Relaxed structures from a DFT study of gaseous GeCl2(PH3); name: dichloro(phosphine)germanium

They can include metastable forms and fragments. An ion may have rearranged or come apart. Learned potentials proposed many of the starting structures.

The neutral form of GeCl2(PH3) (2 Cl, 1 Ge, 3 H and 1 P atoms, singlet), relaxed in ωB97X-D3(BJ):
7
pbc="F F F"
Ge -1.798 0.271 -0.339
Cl -1.715 -1.448 1.096
Cl -1.206 1.917 1.061
P 0.707 -0.113 -0.484
H 1.249 -0.167 0.806
H 1.218 -1.297 -1.046
H 1.545 0.837 -1.094

The cation of GeCl2(PH3) (2 Cl, 1 Ge, 3 H and 1 P atoms, charge +1, doublet), relaxed in ωB97X-D3(BJ):
7
pbc="F F F"
Ge 0.224 -1.308 0.751
Cl -0.192 -0.484 2.644
Cl 2.282 -1.403 0.311
P -0.463 0.493 -0.685
H -0.25 0.219 -2.042
H 0.224 1.685 -0.419
H -1.825 0.797 -0.561

The anion of GeCl2(PH3) (2 Cl, 1 Ge, 3 H and 1 P atoms, charge -1, doublet), relaxed in ωB97X-D3(BJ):
7
pbc="F F F"
Ge -2.184 -0.065 0.606
Cl -1.124 -1.941 1.441
Cl -1.094 1.503 1.909
P 0.768 0.188 -1.442
H 2.194 0.187 -1.521
H 0.728 1.093 -0.36
H 0.713 -0.966 -0.633

The neutral form of GeCl(PH3) (1 Cl, 1 Ge, 3 H and 1 P atoms, doublet), relaxed in ωB97X-D3(BJ):
6
pbc="F F F"
Ge -0.153 0.219 2.026
Cl -2.01 1.046 1.043
P 0.449 -0.238 -0.29
H -0.44 -1.057 -1.008
H 1.675 -0.846 -0.624
H 0.48 0.876 -1.147

The cation of GeCl(PH3) (1 Cl, 1 Ge, 3 H and 1 P atoms, charge +1, singlet), relaxed in ωB97X-D3(BJ):
6
pbc="F F F"
Ge -1.174 0.927 1.394
Cl -1.617 -1.135 1.65
P 0.433 0.222 -0.454
H -0.217 -0.541 -1.435
H 1.42 -0.649 0.031
H 1.155 1.175 -1.187

The anion of GeCl(PH3) (1 Cl, 1 Ge, 3 H and 1 P atoms, charge -1, triplet), relaxed in ωB97X-D3(BJ):
6
pbc="F F F"
Ge 0.483 -0.876 2.671
Cl -1.531 0.021 1.884
P 0.063 0.742 -1.153
H 0.806 0.255 -0.051
H 0.967 0.242 -2.132
H -0.788 -0.383 -1.22
